Relaxed structures: P4/mmm MnAl(101) on C2/m Al2O3(100)

2 cells of MnAl(101) on 3 of Al2O3(100), with [010] along [001]; the film is strained by +0.5% and −3.1% in the plane and +1.4% along its normal. The learned potential PET-MAD placed the film on the substrate, for up to three pairs of terminations. DFT then relaxed up to 6 Å on each side of the interface, with the rest of the substrate held and the rest of the film rigid, and the same atoms of each slab alone.

The interface (72 Al, 24 Mn and 72 O atoms), relaxed in r2SCAN+rVV10:
168
Lattice="0 5.6097 0 -8.7086 0 0 0 0 48" pbc="T T F"
O -7.257 1.139 6.69
O -4.354 1.139 6.69
O -1.451 1.139 6.69
O -7.258 4.311 6.715
O -4.355 4.311 6.715
O -1.452 4.311 6.715
Al -5.805 5.534 6.949
Al -2.902 5.534 6.949
Al 0 5.534 6.949
Al -7.256 2.719 7.529
Al -4.354 2.719 7.529
Al -1.451 2.719 7.529
O -5.805 2.703 8.544
O -2.902 2.703 8.544
O 0.001 2.703 8.544
O -5.805 5.559 8.768
O -2.902 5.559 8.768
O 0.001 5.559 8.768
Al -7.256 5.522 9.735
Al -4.354 5.522 9.735
Al -1.451 5.522 9.735
Al -5.805 2.798 10.426
Al -2.902 2.798 10.426
Al 0.001 2.798 10.426
O -7.256 3.965 10.518
O -4.354 3.965 10.518
O -1.451 3.965 10.518
O -7.256 1.454 10.624
O -4.353 1.454 10.624
O -1.451 1.454 10.624
O -5.806 2.636 12.372
O -2.903 2.636 12.372
O 0 2.636 12.372
O -5.806 0.106 12.5
O -2.903 0.106 12.5
O 0 0.106 12.5
Al -7.257 1.284 12.542
Al -4.354 1.284 12.542
Al -1.451 1.284 12.542
Al -5.806 4.162 13.31
Al -2.903 4.162 13.31
Al 0 4.162 13.31
O -7.257 4.113 14.291
O -4.354 4.113 14.291
O -1.451 4.113 14.291
O -7.257 1.406 14.4
O -4.354 1.406 14.4
O -1.451 1.406 14.4
Al -5.806 1.357 15.382
Al -2.903 1.357 15.382
Al 0 1.357 15.382
Al -7.257 4.235 16.15
Al -4.354 4.235 16.15
Al -1.451 4.235 16.15
O -5.806 5.413 16.192
O -2.903 5.413 16.192
O 0 5.413 16.192
O -5.806 2.883 16.32
O -2.903 2.883 16.32
O 0 2.883 16.32
O -7.257 4.061 18.073
O -4.354 4.061 18.073
O -1.451 4.061 18.073
O -7.257 1.531 18.202
O -4.354 1.531 18.202
O -1.451 1.531 18.202
Al -5.806 2.709 18.243
Al -2.903 2.709 18.243
Al 0 2.709 18.243
Al -7.257 5.587 19.011
Al -4.354 5.587 19.011
Al -1.451 5.587 19.011
O -5.806 5.538 19.993
O -2.903 5.538 19.993
O 0 5.538 19.993
O -5.806 2.831 20.102
O -2.903 2.831 20.102
O 0 2.831 20.102
Al -7.257 2.782 21.084
Al -4.354 2.782 21.084
Al -1.451 2.782 21.084
Al -5.806 0.05 21.852
Al -2.903 0.05 21.852
Al 0 0.05 21.852
O -7.257 1.228 21.894
O -4.354 1.228 21.894
O -1.451 1.228 21.894
O -7.257 4.308 22.022
O -4.354 4.308 22.022
O -1.451 4.308 22.022
O -8.695 5.486 23.782
O -5.808 5.487 23.78
O -2.908 5.485 23.782
O -8.694 2.963 23.896
O -5.807 2.966 23.893
O -2.908 2.966 23.901
Al -7.254 4.14 23.961
Al -4.355 4.138 23.957
Al -1.445 4.132 23.957
Al -8.692 1.41 24.699
Al -5.809 1.413 24.688
Al -2.907 1.41 24.698
O -1.443 1.374 25.643
O -7.239 1.377 25.695
O -4.371 1.377 25.674
O -4.368 4.238 25.838
O -1.436 4.24 25.814
O -7.245 4.237 25.853
Al -5.801 4.214 26.846
Al -2.889 4.217 26.803
Al -0.004 4.217 26.839
Al -7.303 1.405 27.543
Al -4.295 1.405 27.508
Al -1.449 1.404 27.483
O -2.885 0.172 27.623
O -2.885 2.64 27.595
O -0.012 2.64 27.644
O -0.012 0.172 27.671
O -5.795 2.65 27.739
O -5.794 0.156 27.763
Mn -5.686 0.008 29.959
Mn -5.686 2.798 29.981
Al -3.47 1.405 30.549
Mn -1.284 0.003 30.601
Mn -1.286 2.804 30.61
Al -3.471 4.207 30.567
Al -7.763 1.404 30.75
Al -7.749 4.208 30.747
Al -5.403 1.403 32.532
Al -5.407 4.209 32.535
Mn -3.183 0.004 32.816
Al -0.982 1.404 32.846
Mn -3.185 2.802 32.817
Al -0.984 4.208 32.842
Mn -7.534 0.002 32.942
Mn -7.533 2.805 32.941
Mn -4.976 0 34.893
Mn -4.976 2.806 34.895
Mn -0.605 0.001 35.029
Al -7.133 1.404 35.042
Al -2.784 1.403 34.998
Mn -0.605 2.805 35.03
Al -7.133 4.208 35.042
Al -2.783 4.208 34.994
Mn -6.692 0.001 37.186
Mn -2.338 0.001 37.186
Al -4.515 1.403 37.186
Al -0.161 1.403 37.186
Mn -6.692 2.806 37.186
Mn -2.338 2.806 37.186
Al -4.515 4.208 37.186
Al -0.161 4.208 37.186
Mn -8.372 0.001 39.403
Mn -4.018 0.001 39.403
Al -6.195 1.403 39.403
Al -1.841 1.403 39.403
Mn -8.372 2.806 39.403
Mn -4.018 2.806 39.403
Al -6.195 4.208 39.403
Al -1.841 4.208 39.403
Mn -5.698 0.001 41.62
Mn -1.344 0.001 41.62
Al -7.875 1.403 41.62
Al -3.521 1.403 41.62
Mn -5.698 2.806 41.62
Mn -1.344 2.806 41.62
Al -7.875 4.208 41.62
Al -3.521 4.208 41.62

The strained slab of P4/mmm MnAl(101) alone (24 Al and 24 Mn atoms), relaxed in r2SCAN+rVV10:
48
Lattice="0 5.6097 0 -8.7086 0 0 0 0 25.6" pbc="T T F"
Al -7.738 1.399 7.208
Al -3.383 1.399 7.208
Al -7.738 4.204 7.208
Al -3.383 4.204 7.208
Mn -5.571 2.802 7.347
Mn -1.217 2.802 7.347
Mn -5.571 5.606 7.347
Mn -1.217 5.606 7.347
Al -5.082 1.399 9.542
Al -0.728 1.399 9.542
Mn -7.275 2.802 9.538
Mn -2.92 2.802 9.538
Al -5.082 4.204 9.542
Al -0.728 4.204 9.542
Mn -7.275 5.606 9.538
Mn -2.92 5.606 9.538
Al -6.865 1.399 11.713
Al -2.511 1.399 11.713
Mn -4.688 2.802 11.727
Mn -0.334 2.802 11.727
Al -6.865 4.204 11.713
Al -2.511 4.204 11.713
Mn -4.688 5.606 11.727
Mn -0.334 5.606 11.727
Al -8.588 1.399 13.909
Al -4.234 1.399 13.909
Mn -6.411 2.802 13.909
Mn -2.056 2.802 13.909
Al -8.588 4.204 13.909
Al -4.234 4.204 13.909
Mn -6.411 5.606 13.909
Mn -2.056 5.606 13.909
Al -5.914 1.399 16.126
Al -1.559 1.399 16.126
Mn -8.091 2.802 16.126
Mn -3.736 2.802 16.126
Al -5.914 4.204 16.126
Al -1.559 4.204 16.126
Mn -8.091 5.606 16.126
Mn -3.736 5.606 16.126
Al -7.594 1.399 18.343
Al -3.239 1.399 18.343
Mn -5.416 2.802 18.343
Mn -1.062 2.802 18.343
Al -7.594 4.204 18.343
Al -3.239 4.204 18.343
Mn -5.416 5.606 18.343
Mn -1.062 5.606 18.343
